Lu4O4H3F (Pm)

Lu4O4H3F was built from AcOH (R-3m; itself a constructed crystal) by replacing Ac by Lu, then replacing 25% of the H by F in an ordered pattern.

Structure relaxed by HSE06 in our DFT code. Also run on that structure: mBJ (VASP). Relaxed separately: r2SCAN (our DFT code) and the machine-learned potential SevenNet-l3i5.

Computing times, on virtual CPUs of a shared AMD EPYC server
Method | k-points | One run
HSE06 (our DFT code) | 4×3×3 | 2.5 min on 1 CPU
r2SCAN (our DFT code) | 7×4×4 | 1.7 min on 1 CPU
mBJ (VASP) | 7×4×4 | not given
OFR2 (VASP) | 7×4×4 | not given
HSE06+BSE (VASP) | 6×4×4 | not given
SevenNet-l3i5 | n/a | under 1 s on 1 CPU
One run is the wall time to compute the 12-atom cell from scratch, at fixed geometry with those k-points, plus any analysis of its bands, orbitals and charges, which differs between methods. Semilocal runs correct the energies, forces and stresses of HSE06 (our DFT code) for a coarse k-mesh, and a single run's time leaves them out. The time of a method with +BSE in its name includes its semilocal bands and screening, but not the run whose gap it borrows.

The HSE06 k-mesh is coarse, which can put its gap about 0.05 eV off.

The crystal is monoclinic (Pm). Its primitive cell in extended XYZ format, in Å:
12
Lattice="1.8485 3.2016 0 5.5536 -3.2064 0.0038 1.848 -1.067 -6.0967" pbc="T T T"
F 3.705 -2.139 -5.49
H 7.398 -2.137 -5.444
H 3.749 -2.165 -0.631
H 1.805 1.093 -0.648
O 5.551 -1.071 -3.901
O 1.847 -1.066 -3.917
O 3.694 0.002 -2.171
O 5.558 -3.209 -2.179
Lu 5.557 -1.074 -1.63
Lu 1.839 -1.062 -1.659
Lu 3.69 0.004 -4.441
Lu 5.563 -3.212 -4.445

At 0 K, HSE06 finds no imaginary vibration at the zone centre. Its HSE06 energy of mixing from LuOH and LuOF in the R-3m structure is +8 meV/atom.

Property | Method and value
Band gap (eV) | HSE06 gives 4.46, r2SCAN gives 3.60, mBJ gives 5.57
Formation energy (eV/atom) | HSE06 gives −2.744, r2SCAN gives −2.869, SevenNet-l3i5 gives −2.707
Volume per atom (Å³) | HSE06 gives 12.05, r2SCAN gives 11.90, SevenNet-l3i5 gives 11.99
Bulk modulus (GPa) | SevenNet-l3i5 gives 127
Harmonic-mean hole mass (m_e) | r2SCAN gives 0.87
Shear modulus (GPa) | SevenNet-l3i5 gives 54

In HSE06 the gap is indirect. Excitons were added by the Bethe-Salpeter equation (HSE06+BSE, in VASP), on PBEsol bands moved rigidly to the gap of HSE06. The equation's k-mesh and limited bands can put its refractive index 5% off, or 10% near the absorption edge. HSE06's gap is often 1 to 3 eV too narrow in a wide-gap crystal, and about 1 eV in a thin film, which puts the excitons too low by as much, and an index up to 15% too high. In HSE06+BSE, the mean refractive index at 589 nm is 2.19.